Relaxed structures: Cmcm ScSi(111) on Fm-3m Cu(110)

2 cells of ScSi(111) on 6 of Cu(110), with [11-2] along [1-1-1]; the film is strained by +2.0% and −4.5% in the plane and +0.7% along its normal. The learned potential PET-MAD placed the film on the substrate, for up to three pairs of terminations. DFT then relaxed up to 6 Å on each side of the interface, with the rest of the substrate held and the rest of the film rigid, and the same atoms of each slab alone.

The interface (60 Cu, 20 Sc and 20 Si atoms), relaxed in r2SCAN+rVV10:
100
Lattice="5.0479 3.5694 0 -5.0479 7.1388 0 0 0 38.4" pbc="T T F"
Cu -1.258 1.783 7.136
Cu 1.266 1.783 7.136
Cu -3.782 5.352 7.136
Cu -1.258 5.352 7.136
Cu 1.266 5.352 7.136
Cu -1.258 8.921 7.136
Cu -2.52 3.568 8.271
Cu 0.004 3.568 8.271
Cu 2.528 3.568 8.271
Cu -5.044 7.137 8.271
Cu -2.52 7.137 8.271
Cu 0.004 7.137 8.271
Cu -1.257 1.785 9.568
Cu 1.267 1.785 9.568
Cu -3.781 5.354 9.568
Cu -1.257 5.354 9.568
Cu 1.267 5.354 9.568
Cu -1.257 8.924 9.568
Cu 0.001 0 10.803
Cu -2.523 3.569 10.803
Cu 0.001 3.569 10.803
Cu 2.525 3.569 10.803
Cu -2.523 7.139 10.803
Cu 0.001 7.139 10.803
Cu -1.262 1.785 12.042
Cu 1.262 1.785 12.042
Cu -3.786 5.354 12.042
Cu -1.262 5.354 12.042
Cu 1.262 5.354 12.042
Cu -1.262 8.924 12.042
Cu -0.003 0.008 13.307
Cu -0.009 3.557 13.294
Cu 2.527 3.573 13.312
Cu -2.527 7.143 13.293
Cu 0.002 7.145 13.277
Cu 2.519 7.13 13.307
Cu 1.261 5.337 14.532
Cu -1.267 5.351 14.515
Cu 1.256 1.795 14.552
Cu 3.775 5.359 14.608
Cu -1.261 8.921 14.55
Cu 1.255 8.93 14.551
Cu -0.007 7.111 15.745
Cu 2.558 3.53 15.845
Cu -2.513 3.585 15.81
Cu 0.026 3.571 15.796
Cu 5.023 3.592 15.815
Cu -2.574 7.165 15.785
Cu -1.361 5.37 16.941
Cu 1.446 5.378 16.983
Cu 1.23 1.777 17.132
Cu -1.273 8.86 17.093
Cu 1.184 8.89 17.063
Cu -1.222 1.879 17.277
Cu 0.024 3.939 18.193
Cu 0.079 6.9 18.156
Cu -2.515 7.069 18.274
Cu 0.013 10.647 18.262
Cu 2.417 3.488 18.361
Cu -2.57 3.738 18.48
Si -1.263 5.548 19.693
Si 3.832 3.829 20.128
Sc -0.772 8.298 20.102
Sc -0.671 2.774 20.256
Sc 1.372 5.274 20.552
Si 1.966 2.575 20.806
Sc -3.655 7.047 20.754
Si 1.947 7.91 20.78
Si -1.956 3.108 22.564
Sc -1.37 5.743 22.629
Si -1.92 8.446 22.573
Sc 3.661 3.969 22.753
Sc 0.705 2.852 23.297
Sc 0.709 8.208 23.28
Si 1.226 5.503 23.428
Si -3.796 7.292 23.475
Si 2.434 4.248 25.153
Si -2.614 6.032 25.153
Sc -2.052 3.352 25.305
Sc -2.052 8.706 25.305
Sc 0.001 0.428 25.92
Sc 0.001 5.782 25.92
Si 0.561 3.1 26.071
Si 0.561 8.454 26.071
Si 1.767 1.86 27.745
Si 1.767 7.214 27.745
Sc 2.319 4.515 27.92
Sc -2.729 6.3 27.92
Sc -0.671 3.403 28.528
Sc -0.671 8.757 28.528
Si -0.087 0.694 28.645
Si -0.087 6.048 28.645
Sc 1.665 2.126 30.476
Si 1.029 4.81 30.464
Si -4.019 6.594 30.464
Sc 1.665 7.48 30.476
Sc 3.734 4.528 31.033
Sc -1.314 6.313 31.033
Si -0.764 3.56 31.35
Si -0.763 8.914 31.35

The strained slab of Cmcm ScSi(111) alone (20 Sc and 20 Si atoms), relaxed in r2SCAN+rVV10:
40
Lattice="5.0479 3.5694 0 -5.0479 7.1388 0 0 0 25.6" pbc="T T F"
Si 3.751 3.842 7.047
Si -1.297 5.626 7.047
Sc -0.744 8.236 7.35
Sc -0.744 2.882 7.35
Si 1.963 2.577 7.908
Si -3.085 4.362 7.908
Sc 1.338 5.272 7.927
Sc -3.71 7.057 7.927
Si -1.942 3.125 9.754
Si -1.942 8.479 9.754
Sc 3.664 3.98 9.866
Sc -1.384 5.765 9.866
Sc 0.699 2.877 10.473
Sc 0.699 8.231 10.474
Si 1.234 5.528 10.648
Si -3.814 7.313 10.648
Si 2.433 4.272 12.34
Si -2.615 6.056 12.34
Sc -2.053 3.376 12.492
Sc -2.053 8.73 12.492
Sc 0.001 0.452 13.107
Sc 0.001 5.806 13.107
Si 0.56 3.124 13.258
Si 0.56 8.478 13.258
Si 1.766 1.884 14.933
Si 1.766 7.238 14.933
Sc 2.318 4.539 15.107
Sc -2.73 6.324 15.107
Sc -0.672 3.427 15.715
Sc -0.672 8.781 15.715
Si -0.088 0.718 15.832
Si -0.088 6.072 15.832
Sc 1.664 2.15 17.663
Si 1.028 4.834 17.651
Si -4.02 6.618 17.651
Sc 1.664 7.504 17.663
Sc 3.733 4.552 18.22
Sc -1.315 6.337 18.22
Si -0.764 3.584 18.537
Si -0.764 8.938 18.537
